Relaxed structures from a DFT study of these cases, among others:
- the reaction Al(C2H5)2* + F* + C2H6(g) → Al(C2H5)3* + HF(g) at a top Al atom (originally bonded to 5 F) on α-AlF3(01-12) at its fivefold site
- the reaction Al(C2H5)3* → Al vacancy + Al(C2H5)3(g) at a top Al atom (originally bonded to 5 F) on α-AlF3(01-12) at its fivefold site
- the reaction Al* + 3 F* → Al vacancy + AlF3(g) at a top Al atom (originally bonded to 5 F) on α-AlF3(01-12) at its fivefold site
- the reaction Al* + 3 F* + 3 C2H6(g) → Al vacancy + Al(C2H5)3(g) + 3 HF(g) at a top Al atom (originally bonded to 5 F) on α-AlF3(01-12) at its fivefold site
- the vacancy left by removing a top Al atom (originally bonded to 5 F) and 3 F on α-AlF3(01-12) at its fivefold site
- the etch reaction AlF3(s) + 3 C2H6(g) → Al(C2H5)3(g) + 3 HF(g) of bulk AlF3 (R-3c)
- gaseous Al(C2H5)3
- the reaction Al(C2H5)2* + F* + Zn(C2H5)2(g) → Al(C2H5)3* + ZnF(C2H5)(g) at a top Al atom (originally bonded to 5 F) on α-AlF3(01-12) at its fivefold site

They can include metastable forms and reference structures, such as a clean host or a free molecule. Learned potentials proposed many of the starting structures, and made any amorphous part.

A slab (Al48C6F141H15), relaxed in r2SCAN+rVV10 with the first 56 atoms held:
210
Lattice="13.872 0 0 0.5614 13.8607 0 0 0 30" pbc="T T F"
F 6.68 0.451 6
F 13.616 0.451 6.001
F 3.353 3.916 6
F 10.285 3.914 6.001
F 6.958 7.379 6.001
F 13.898 7.383 6
F 3.633 10.847 6
F 10.57 10.849 6
F 1.965 0.369 7.363
F 8.901 0.369 7.363
F 3.991 1.794 7.396
F 10.927 1.794 7.397
F 5.574 3.834 7.363
F 12.509 3.834 7.362
F 0.663 5.26 7.395
F 7.6 5.259 7.396
F 2.246 7.3 7.363
F 9.181 7.299 7.362
F 4.272 8.725 7.396
F 11.207 8.725 7.395
F 5.854 10.765 7.363
F 12.791 10.765 7.363
F 0.944 12.19 7.396
F 7.88 12.19 7.396
Al 0.153 0.141 7.579
Al 7.089 0.141 7.579
Al 3.762 3.606 7.579
Al 10.697 3.606 7.58
Al 0.434 7.072 7.579
Al 7.37 7.071 7.579
Al 4.042 10.536 7.579
Al 10.978 10.537 7.579
Al 3.605 0.18 7.966
Al 10.541 0.18 7.967
Al 0.277 3.646 7.966
Al 7.214 3.645 7.967
Al 3.886 7.111 7.966
Al 10.822 7.111 7.965
Al 0.559 10.576 7.966
Al 7.494 10.576 7.966
F 6.93 1.913 8.076
F 13.866 1.913 8.076
F 2.002 3.298 8.083
F 8.938 3.297 8.086
F 3.603 5.378 8.076
F 10.539 5.378 8.075
F 5.611 6.763 8.085
F 12.546 6.763 8.082
F 7.211 8.843 8.075
F 14.147 8.843 8.077
F 2.283 10.227 8.084
F 9.219 10.228 8.083
F 3.883 12.308 8.076
F 10.819 12.308 8.077
F 5.891 13.693 8.084
F 12.827 13.693 8.084
F 4.094 3.354 9.441
F 0.828 6.802 9.409
F 4.422 10.269 9.42
F 11.361 10.289 9.442
F 1.091 13.733 9.423
F 8.043 13.712 9.411
F 11.055 3.353 9.46
F 7.73 6.833 9.474
F 3.279 0.595 9.61
F 10.214 0.581 9.614
F 6.895 4.066 9.607
F 13.843 4.088 9.604
F 3.604 7.521 9.623
F 10.503 7.591 9.594
F 7.198 10.971 9.625
F 14.109 11.009 9.615
F 11.263 5.507 10.795
F 12.694 7.561 10.834
F 5.459 0.582 10.85
F 12.389 0.583 10.888
F 0.679 2.017 10.898
F 7.621 1.987 10.853
F 2.103 4.058 10.916
F 9.048 4.059 10.855
F 0.96 8.961 10.868
F 2.407 11.009 10.868
F 9.363 10.982 10.916
F 4.558 12.404 10.865
F 4.268 5.462 10.958
F 5.758 7.53 10.963
F 7.89 8.931 10.967
F 11.488 12.417 10.982
Al 0.278 0.279 11.13
Al 7.21 0.266 11.113
Al 0.564 7.215 11.111
Al 4.161 10.67 11.134
Al 3.865 3.724 11.195
Al 11.104 10.659 11.162
Al 3.748 0.269 11.333
Al 10.663 0.317 11.329
Al 7.363 3.724 11.339
Al 0.385 3.759 11.324
Al 10.794 3.795 11.26
Al 7.509 7.18 11.26
Al 10.975 7.188 11.28
Al 0.705 10.682 11.342
Al 4.038 7.21 11.358
Al 7.632 10.658 11.363
F 5.594 3.333 11.525
F 3.469 2.009 11.611
F 10.419 2.034 11.626
F 12.555 3.394 11.589
F 7.101 5.469 11.629
F 14.032 5.525 11.615
F 2.268 6.895 11.594
F 9.257 6.859 11.604
F 3.758 8.986 11.6
F 10.747 8.957 11.645
F 5.872 10.361 11.627
F 12.825 10.356 11.629
F 7.387 12.431 11.595
F 14.318 12.442 11.624
F 2.55 13.797 11.61
F 9.49 13.806 11.635
F 14.132 7.692 12.847
F 6.902 0.72 12.85
F 13.829 0.748 12.872
F 3.452 4.1 12.945
F 10.571 4.265 12.881
F 3.824 11.157 12.87
F 11.464 6.934 13.002
F 7.311 7.564 13.022
F 10.81 11.075 12.958
F 4.741 13.836 13.044
F 11.051 0.111 13.116
F 7.78 3.381 13.061
F 0.697 3.514 13.117
F 4.393 6.995 13.063
F 1.089 10.412 13.076
F 8.039 10.436 13.076
F 5.694 4.372 13.708
F 2.153 0.636 14.303
F 4.341 2.147 14.301
F 9.46 7.611 14.338
F 2.422 7.677 14.344
F 7.792 5.488 14.407
F 1.09 5.625 14.438
F 4.55 9.14 14.437
F 12.925 11 14.402
F 5.989 11.107 14.396
F 1.232 12.539 14.427
F 8.139 12.531 14.362
Al 0.425 0.415 14.495
Al 7.28 0.392 14.491
Al 0.722 7.361 14.475
Al 4.254 10.861 14.515
F 9.043 0.538 14.588
Al 4.182 3.925 14.596
Al 11.201 10.792 14.609
Al 7.084 3.882 14.737
Al 11.163 7.258 14.705
Al 7.683 7.281 14.837
F 11.48 9.042 14.844
Al 10.842 0.313 14.866
Al 3.905 0.444 14.851
Al 0.794 3.832 14.865
Al 4.17 7.374 14.879
Al 0.845 10.786 14.906
Al 7.732 10.802 14.887
F 7.125 2.064 15.003
F 12.96 7.026 15.001
F 5.683 0.077 15.124
F 12.646 0.09 15.056
F 0.365 2.05 15.133
F 3.813 5.595 15.051
F 5.897 7.044 15.05
F 0.535 8.994 15.134
F 7.453 9.067 15.077
F 2.631 10.526 15.127
F 4.117 12.503 15.129
F 9.572 10.548 15.153
F 2.479 3.562 15.259
F 11.14 12.462 15.294
F 10.845 1.58 15.911
F 5.505 3.811 15.853
F 13.543 4.294 15.973
F 10.855 6.287 15.998
F 8.065 3.915 16.231
F 3.544 0.901 16.412
F 3.803 7.761 16.467
F 0.471 11.213 16.475
F 7.483 11.273 16.473
H 8.951 6.164 16.591
C 8.092 6.832 16.769
H 7.146 6.34 17.048
H 9.35 8.475 17.406
H 10.796 4.431 17.649
Al 8.286 4.77 17.832
C 8.463 7.94 17.755
H 7.661 8.674 17.832
H 5.768 4.745 18.326
H 9.895 2.229 18.502
C 10.082 4.408 18.478
H 8.687 7.588 18.767
C 6.673 4.511 18.898
H 6.592 3.441 19.131
C 10.143 3.044 19.188
H 10.409 5.198 19.165
H 11.141 2.832 19.58
H 9.446 2.985 20.028
H 6.678 6.397 20.011
C 6.687 5.321 20.205
H 5.82 5.105 20.833
H 7.578 5.111 20.803

A slab (Al48C6F141H15), relaxed in r2SCAN+rVV10 with the first 56 atoms held:
210
Lattice="13.872 0 0 0.5614 13.8607 0 0 0 30" pbc="T T F"
F 6.68 0.451 6
F 13.616 0.451 6.001
F 3.353 3.916 6
F 10.285 3.914 6.001
F 6.958 7.379 6.001
F 13.898 7.383 6
F 3.633 10.847 6
F 10.57 10.849 6
F 1.965 0.369 7.363
F 8.901 0.369 7.363
F 3.991 1.794 7.396
F 10.927 1.794 7.397
F 5.574 3.834 7.363
F 12.509 3.834 7.362
F 0.663 5.26 7.395
F 7.6 5.259 7.396
F 2.246 7.3 7.363
F 9.181 7.299 7.362
F 4.272 8.725 7.396
F 11.207 8.725 7.395
F 5.854 10.765 7.363
F 12.791 10.765 7.363
F 0.944 12.19 7.396
F 7.88 12.19 7.396
Al 0.153 0.141 7.579
Al 7.089 0.141 7.579
Al 3.762 3.606 7.579
Al 10.697 3.606 7.58
Al 0.434 7.072 7.579
Al 7.37 7.071 7.579
Al 4.042 10.536 7.579
Al 10.978 10.537 7.579
Al 3.605 0.18 7.966
Al 10.541 0.18 7.967
Al 0.277 3.646 7.966
Al 7.214 3.645 7.967
Al 3.886 7.111 7.966
Al 10.822 7.111 7.965
Al 0.559 10.576 7.966
Al 7.494 10.576 7.966
F 6.93 1.913 8.076
F 13.866 1.913 8.076
F 2.002 3.298 8.083
F 8.938 3.297 8.086
F 3.603 5.378 8.076
F 10.539 5.378 8.075
F 5.611 6.763 8.085
F 12.546 6.763 8.082
F 7.211 8.843 8.075
F 14.147 8.843 8.077
F 2.283 10.227 8.084
F 9.219 10.228 8.083
F 3.883 12.308 8.076
F 10.819 12.308 8.077
F 5.891 13.693 8.084
F 12.827 13.693 8.084
F 0.811 6.809 9.425
F 7.742 6.81 9.431
F 4.42 10.263 9.419
F 11.362 10.281 9.43
F 1.096 13.73 9.421
F 8.047 13.712 9.405
F 4.102 3.359 9.456
F 11.061 3.366 9.466
F 3.281 0.598 9.611
F 10.205 0.606 9.6
F 6.899 4.065 9.613
F 13.861 4.087 9.608
F 3.583 7.513 9.622
F 10.522 7.552 9.618
F 7.177 10.991 9.613
F 14.114 11.002 9.618
F 5.464 0.579 10.839
F 12.399 0.59 10.877
F 0.693 2.013 10.894
F 7.627 1.993 10.865
F 2.122 4.055 10.95
F 9.055 4.075 10.853
F 11.246 5.508 10.87
F 5.742 7.525 10.899
F 12.678 7.552 10.905
F 7.878 8.938 10.89
F 0.946 8.955 10.89
F 2.406 10.998 10.879
F 9.351 10.991 10.885
F 4.559 12.399 10.859
F 11.5 12.428 10.894
F 4.272 5.465 10.972
Al 0.284 0.278 11.128
Al 7.217 0.265 11.103
Al 0.552 7.208 11.135
Al 4.16 10.668 11.131
Al 11.099 10.676 11.143
Al 3.884 3.722 11.218
Al 7.494 7.188 11.161
Al 3.756 0.265 11.331
Al 10.669 0.311 11.299
Al 0.396 3.752 11.328
Al 10.799 3.785 11.278
Al 7.63 10.661 11.337
Al 7.381 3.734 11.351
Al 4.029 7.208 11.359
Al 10.961 7.194 11.365
Al 0.696 10.679 11.351
F 3.489 2.006 11.622
F 10.417 2.021 11.607
F 5.616 3.352 11.56
F 12.567 3.386 11.593
F 7.101 5.496 11.621
F 14.041 5.513 11.626
F 2.268 6.897 11.614
F 9.211 6.894 11.616
F 3.765 8.98 11.602
F 10.717 8.984 11.632
F 5.875 10.351 11.618
F 12.813 10.371 11.631
F 7.386 12.425 11.59
F 14.321 12.443 11.624
F 2.558 13.795 11.609
F 9.496 13.792 11.615
F 6.907 0.698 12.831
F 13.839 0.744 12.872
F 10.56 4.178 12.913
F 7.218 7.656 12.912
F 14.127 7.67 12.876
F 3.844 11.149 12.868
F 10.806 11.221 12.894
F 3.524 4.098 12.978
F 4.751 13.823 13.039
F 11.056 0.094 13.078
F 7.834 3.441 13.067
F 0.725 3.495 13.115
F 11.325 6.919 13.107
F 4.422 7.006 13.073
F 1.075 10.412 13.085
F 8.034 10.39 13.053
F 5.777 4.376 13.8
F 11.538 9.095 14.235
F 2.17 0.635 14.302
F 4.357 2.127 14.319
F 8.176 12.508 14.305
F 1.102 5.616 14.45
F 2.41 7.662 14.381
F 4.57 9.123 14.43
F 6.01 11.09 14.415
F 1.269 12.533 14.433
Al 0.439 0.402 14.493
Al 7.272 0.362 14.471
F 7.805 5.637 14.511
Al 0.693 7.35 14.507
F 9.352 7.613 14.494
Al 4.266 10.848 14.514
Al 11.224 10.789 14.512
F 12.95 11.077 14.458
F 9.032 0.549 14.608
Al 4.243 3.907 14.647
Al 7.6 7.375 14.59
Al 10.851 0.302 14.815
Al 7.193 3.85 14.798
Al 3.918 0.426 14.85
F 7.019 2.016 14.935
Al 0.826 3.819 14.854
Al 4.157 7.373 14.894
Al 11.147 7.388 14.893
Al 0.856 10.784 14.924
Al 7.776 10.809 14.862
F 12.654 0.06 15.044
F 0.387 2.034 15.142
F 3.863 5.599 15.065
F 12.946 6.984 15.057
F 5.938 7.091 15.116
F 0.513 8.994 15.141
F 7.425 9.06 15.088
F 2.646 10.489 15.108
F 9.606 10.486 15.083
F 4.113 12.484 15.123
F 6.249 13.854 15.109
F 11.105 12.467 15.248
F 2.506 3.566 15.272
F 10.746 5.752 15.562
F 10.909 1.669 15.735
H 9.47 3.74 15.753
F 5.49 3.777 15.941
F 13.537 4.273 15.929
C 8.512 3.814 16.298
F 3.571 0.865 16.421
F 11.061 8.113 16.419
F 3.829 7.773 16.483
F 0.559 11.216 16.506
F 7.57 11.277 16.451
H 8.308 4.82 16.694
H 7.528 6.796 16.791
H 8.759 8.125 16.847
H 8.664 1.773 17.004
Al 10.25 5.183 17.203
C 8.341 2.744 17.378
C 8.203 7.394 17.431
H 7.296 2.662 17.68
H 11.592 3.077 17.729
H 12.512 4.518 18.009
H 7.519 7.958 18.07
C 11.522 4.078 18.165
C 9.174 6.492 18.188
H 8.931 2.93 18.278
H 9.869 7.127 18.749
H 8.629 5.916 18.948
C 11.232 4.004 19.673
H 10.272 3.531 19.895
H 11.204 4.997 20.129
H 11.997 3.431 20.203

A slab (Al48C6F141H15), relaxed in r2SCAN+rVV10 with the first 56 atoms held:
210
Lattice="13.872 0 0 0.5614 13.8607 0 0 0 30" pbc="T T F"
F 6.68 0.451 6
F 13.616 0.451 6.001
F 3.353 3.916 6
F 10.285 3.914 6.001
F 6.958 7.379 6.001
F 13.898 7.383 6
F 3.633 10.847 6
F 10.57 10.849 6
F 1.965 0.369 7.363
F 8.901 0.369 7.363
F 3.991 1.794 7.396
F 10.927 1.794 7.397
F 5.574 3.834 7.363
F 12.509 3.834 7.362
F 0.663 5.26 7.395
F 7.6 5.259 7.396
F 2.246 7.3 7.363
F 9.181 7.299 7.362
F 4.272 8.725 7.396
F 11.207 8.725 7.395
F 5.854 10.765 7.363
F 12.791 10.765 7.363
F 0.944 12.19 7.396
F 7.88 12.19 7.396
Al 0.153 0.141 7.579
Al 7.089 0.141 7.579
Al 3.762 3.606 7.579
Al 10.697 3.606 7.58
Al 0.434 7.072 7.579
Al 7.37 7.071 7.579
Al 4.042 10.536 7.579
Al 10.978 10.537 7.579
Al 3.605 0.18 7.966
Al 10.541 0.18 7.967
Al 0.277 3.646 7.966
Al 7.214 3.645 7.967
Al 3.886 7.111 7.966
Al 10.822 7.111 7.965
Al 0.559 10.576 7.966
Al 7.494 10.576 7.966
F 6.93 1.913 8.076
F 13.866 1.913 8.076
F 2.002 3.298 8.083
F 8.938 3.297 8.086
F 3.603 5.378 8.076
F 10.539 5.378 8.075
F 5.611 6.763 8.085
F 12.546 6.763 8.082
F 7.211 8.843 8.075
F 14.147 8.843 8.077
F 2.283 10.227 8.084
F 9.219 10.228 8.083
F 3.883 12.308 8.076
F 10.819 12.308 8.077
F 5.891 13.693 8.084
F 12.827 13.693 8.084
F 4.093 3.354 9.442
F 0.826 6.803 9.409
F 4.422 10.269 9.42
F 11.36 10.289 9.443
F 1.09 13.733 9.423
F 8.043 13.711 9.41
F 11.056 3.353 9.46
F 7.729 6.834 9.475
F 3.279 0.595 9.611
F 10.215 0.582 9.614
F 6.895 4.067 9.606
F 13.844 4.087 9.605
F 3.603 7.521 9.622
F 10.502 7.591 9.594
F 7.198 10.97 9.625
F 14.109 11.009 9.615
F 5.459 0.581 10.85
F 11.263 5.507 10.795
F 12.693 7.56 10.835
F 12.39 0.584 10.889
F 0.679 2.017 10.9
F 7.622 1.987 10.851
F 2.104 4.058 10.919
F 9.048 4.059 10.852
F 0.959 8.961 10.869
F 2.407 11.009 10.869
F 9.362 10.982 10.919
F 4.558 12.404 10.865
F 4.267 5.462 10.957
F 5.757 7.53 10.964
F 7.89 8.931 10.968
F 11.489 12.417 10.979
Al 0.279 0.279 11.132
Al 7.21 0.266 11.112
Al 0.563 7.214 11.112
Al 4.161 10.67 11.135
Al 3.866 3.724 11.196
Al 11.104 10.66 11.163
Al 3.749 0.268 11.334
Al 10.664 0.317 11.327
Al 7.364 3.723 11.336
Al 0.386 3.759 11.327
Al 10.794 3.795 11.26
Al 7.508 7.18 11.262
Al 10.974 7.188 11.281
Al 0.704 10.682 11.343
Al 4.037 7.21 11.357
Al 7.631 10.657 11.365
F 5.595 3.332 11.523
F 3.47 2.009 11.612
F 10.419 2.034 11.626
F 12.555 3.394 11.59
F 7.101 5.468 11.629
F 14.031 5.524 11.616
F 2.267 6.895 11.593
F 9.257 6.859 11.604
F 3.758 8.986 11.599
F 10.747 8.958 11.646
F 5.871 10.361 11.627
F 12.825 10.356 11.63
F 7.387 12.43 11.594
F 14.318 12.442 11.625
F 2.551 13.796 11.611
F 9.491 13.805 11.633
F 6.904 0.718 12.85
F 14.129 7.691 12.848
F 13.831 0.747 12.874
F 3.455 4.099 12.947
F 10.569 4.265 12.881
F 3.825 11.16 12.87
F 11.46 6.934 13.004
F 7.312 7.566 13.024
F 10.811 11.077 12.959
F 4.742 13.839 13.045
F 11.051 0.11 13.114
F 7.786 3.379 13.056
F 0.697 3.513 13.121
F 4.389 6.99 13.061
F 1.088 10.413 13.077
F 8.035 10.435 13.08
F 5.697 4.367 13.705
F 2.156 0.64 14.305
F 4.344 2.148 14.312
F 9.457 7.608 14.346
F 2.418 7.675 14.341
F 7.792 5.491 14.4
F 1.089 5.623 14.438
F 4.544 9.138 14.423
F 12.925 11.003 14.404
F 5.987 11.1 14.407
F 1.237 12.54 14.432
F 8.139 12.529 14.363
Al 0.427 0.415 14.498
Al 7.28 0.389 14.491
Al 0.72 7.359 14.475
Al 4.251 10.858 14.515
F 9.043 0.539 14.59
Al 4.188 3.927 14.599
Al 11.201 10.794 14.609
Al 7.093 3.88 14.728
Al 11.161 7.259 14.707
Al 7.68 7.278 14.841
F 11.481 9.043 14.839
Al 10.843 0.317 14.862
Al 3.906 0.443 14.853
Al 0.797 3.831 14.869
Al 4.166 7.375 14.875
Al 0.844 10.786 14.908
Al 7.733 10.801 14.893
F 7.115 2.061 14.995
F 12.958 7.022 15.001
F 5.892 7.05 15.043
F 5.683 0.071 15.123
F 12.648 0.087 15.056
F 0.367 2.049 15.138
F 3.815 5.596 15.053
F 0.532 8.993 15.132
F 7.46 9.064 15.087
F 2.629 10.522 15.128
F 4.113 12.502 15.125
F 9.574 10.55 15.156
F 2.484 3.562 15.261
F 11.141 12.467 15.293
F 10.855 1.6 15.888
F 5.518 3.823 15.855
F 13.551 4.295 15.98
F 10.854 6.299 16.009
F 8.101 3.898 16.201
F 3.552 0.893 16.419
F 3.803 7.771 16.461
F 0.47 11.211 16.478
F 7.485 11.278 16.478
H 8.968 6.209 16.638
C 8.048 6.801 16.777
H 7.131 6.22 16.973
H 10.776 4.207 17.518
H 9.121 8.497 17.595
Al 8.324 4.732 17.813
C 8.235 7.899 17.825
H 7.384 8.581 17.824
H 6.291 2.378 18.031
C 10.154 4.42 18.393
H 5.827 4.826 18.428
H 10.874 6.465 18.645
H 8.359 7.529 18.847
C 6.719 4.36 18.86
C 6.489 2.844 19
H 10.147 3.492 18.981
C 10.798 5.542 19.223
H 7.355 2.339 19.436
H 11.809 5.28 19.543
H 5.632 2.614 19.637
H 6.827 4.806 19.856
H 10.223 5.767 20.126

A slab (Al48C6F141H15), relaxed in r2SCAN+rVV10 with the first 56 atoms held:
210
Lattice="13.872 0 0 0.5614 13.8607 0 0 0 30" pbc="T T F"
F 6.68 0.451 6
F 13.616 0.451 6.001
F 3.353 3.916 6
F 10.285 3.914 6.001
F 6.958 7.379 6.001
F 13.898 7.383 6
F 3.633 10.847 6
F 10.57 10.849 6
F 1.965 0.369 7.363
F 8.901 0.369 7.363
F 3.991 1.794 7.396
F 10.927 1.794 7.397
F 5.574 3.834 7.363
F 12.509 3.834 7.362
F 0.663 5.26 7.395
F 7.6 5.259 7.396
F 2.246 7.3 7.363
F 9.181 7.299 7.362
F 4.272 8.725 7.396
F 11.207 8.725 7.395
F 5.854 10.765 7.363
F 12.791 10.765 7.363
F 0.944 12.19 7.396
F 7.88 12.19 7.396
Al 0.153 0.141 7.579
Al 7.089 0.141 7.579
Al 3.762 3.606 7.579
Al 10.697 3.606 7.58
Al 0.434 7.072 7.579
Al 7.37 7.071 7.579
Al 4.042 10.536 7.579
Al 10.978 10.537 7.579
Al 3.605 0.18 7.966
Al 10.541 0.18 7.967
Al 0.277 3.646 7.966
Al 7.214 3.645 7.967
Al 3.886 7.111 7.966
Al 10.822 7.111 7.965
Al 0.559 10.576 7.966
Al 7.494 10.576 7.966
F 6.93 1.913 8.076
F 13.866 1.913 8.076
F 2.002 3.298 8.083
F 8.938 3.297 8.086
F 3.603 5.378 8.076
F 10.539 5.378 8.075
F 5.611 6.763 8.085
F 12.546 6.763 8.082
F 7.211 8.843 8.075
F 14.147 8.843 8.077
F 2.283 10.227 8.084
F 9.219 10.228 8.083
F 3.883 12.308 8.076
F 10.819 12.308 8.077
F 5.891 13.693 8.084
F 12.827 13.693 8.084
F 4.117 3.339 9.442
F 0.814 6.801 9.419
F 4.415 10.27 9.42
F 11.349 10.305 9.441
F 1.102 13.741 9.426
F 8.034 13.722 9.412
F 11.062 3.353 9.46
F 7.718 6.82 9.466
F 3.29 0.613 9.617
F 10.215 0.59 9.609
F 6.838 4.075 9.596
F 13.865 4.085 9.612
F 3.603 7.533 9.62
F 10.526 7.518 9.611
F 7.185 10.996 9.611
F 14.13 11.013 9.614
F 7.591 2.005 10.834
F 9.036 4.065 10.804
F 5.457 0.605 10.87
F 12.401 0.594 10.889
F 0.686 2.024 10.907
F 4.273 5.468 10.904
F 11.256 5.48 10.856
F 12.687 7.546 10.912
F 7.879 8.939 10.909
F 0.966 8.95 10.868
F 2.411 11.004 10.875
F 9.349 11.021 10.923
F 4.553 12.418 10.878
F 11.502 12.427 10.918
F 2.127 4.054 10.985
F 5.753 7.533 10.97
Al 0.279 0.277 11.134
Al 7.214 0.268 11.117
Al 0.56 7.215 11.126
Al 4.158 10.672 11.133
Al 3.894 3.737 11.161
Al 7.513 7.201 11.243
Al 11.095 10.673 11.191
Al 3.753 0.28 11.346
Al 10.672 0.293 11.325
Al 7.366 3.748 11.281
Al 0.377 3.757 11.33
Al 10.782 3.773 11.263
Al 0.7 10.674 11.349
Al 7.627 10.667 11.335
Al 4.036 7.214 11.354
Al 10.966 7.172 11.354
F 10.663 8.958 11.539
F 3.503 2.042 11.642
F 10.411 2.012 11.601
F 5.609 3.411 11.633
F 12.549 3.395 11.612
F 7.086 5.479 11.627
F 14.045 5.515 11.626
F 9.232 6.841 11.604
F 2.278 6.878 11.589
F 3.76 8.978 11.621
F 5.862 10.359 11.596
F 12.831 10.352 11.595
F 7.362 12.443 11.587
F 14.334 12.443 11.628
F 2.561 13.825 11.624
F 9.487 13.808 11.626
F 6.919 0.747 12.854
F 13.852 0.749 12.88
F 10.461 4.151 12.892
F 0.315 7.675 12.872
F 3.847 11.159 12.87
F 10.887 11.2 12.946
F 7.754 3.381 13.003
F 3.637 4.19 12.951
F 7.323 7.605 13.001
F 7.971 10.391 13.029
F 4.165 0.021 13.077
F 11.081 0.08 13.102
F 0.69 3.52 13.129
F 11.366 6.803 13.08
F 4.39 6.91 13.065
F 1.109 10.389 13.071
F 11.725 9.065 13.678
F 7.905 5.524 14.247
F 8.083 12.507 14.271
F 2.156 0.668 14.397
F 4.291 2.171 14.429
F 2.461 7.58 14.398
F 9.496 7.774 14.38
F 4.582 9.091 14.379
F 5.995 11.092 14.43
F 1.328 12.522 14.37
Al 0.425 0.376 14.501
Al 7.317 0.361 14.486
F 1.014 5.612 14.509
Al 0.739 7.379 14.507
Al 4.282 10.823 14.505
F 13.016 11.005 14.485
F 9.074 0.42 14.578
Al 4.03 3.892 14.598
Al 11.29 10.577 14.602
Al 7.579 3.841 14.7
Al 11.253 7.683 14.714
F 5.795 4.084 14.786
Al 7.721 7.301 14.798
Al 7.772 10.777 14.841
Al 10.864 0.14 14.868
Al 3.907 0.392 14.906
Al 0.654 3.818 14.875
Al 4.228 7.353 14.881
F 9.552 10.466 14.917
Al 0.893 10.797 14.922
F 7.263 2.039 15.014
F 5.941 6.953 15.009
F 12.967 7.14 15.038
F 5.702 0.114 15.126
F 0.288 2.034 15.124
F 7.378 9.06 15.075
F 2.685 10.473 15.111
F 4.127 12.477 15.134
F 13.247 13.818 15.054
F 2.374 3.56 15.241
F 3.844 5.524 15.166
F 0.631 9.001 15.177
F 11.154 12.32 15.306
F 10.897 1.45 15.865
F 11.391 9.214 15.863
F 13.403 4.273 15.983
F 8.389 3.92 16.135
F 10.906 6.601 16.072
F 7.604 11.285 16.43
F 3.6 0.855 16.48
F 3.911 7.755 16.472
F 0.665 11.28 16.502
H 8.672 5.949 16.638
C 8.192 6.939 16.73
H 8.864 7.794 16.9
H 10.521 3.991 17.531
H 6.401 6.074 17.595
H 6.469 7.822 17.714
H 9.718 9.725 17.711
Al 10.206 6.496 17.763
C 7.073 6.916 17.773
C 10.405 4.666 18.384
H 11.695 8.354 18.564
C 9.768 9.324 18.726
H 8.319 4.141 18.761
H 7.43 6.826 18.805
C 10.662 8.08 18.817
H 11.358 4.619 18.929
H 8.74 9.11 19.029
C 9.273 4.165 19.293
H 10.126 10.134 19.366
H 9.461 3.152 19.657
H 10.715 7.746 19.861
H 9.14 4.801 20.174
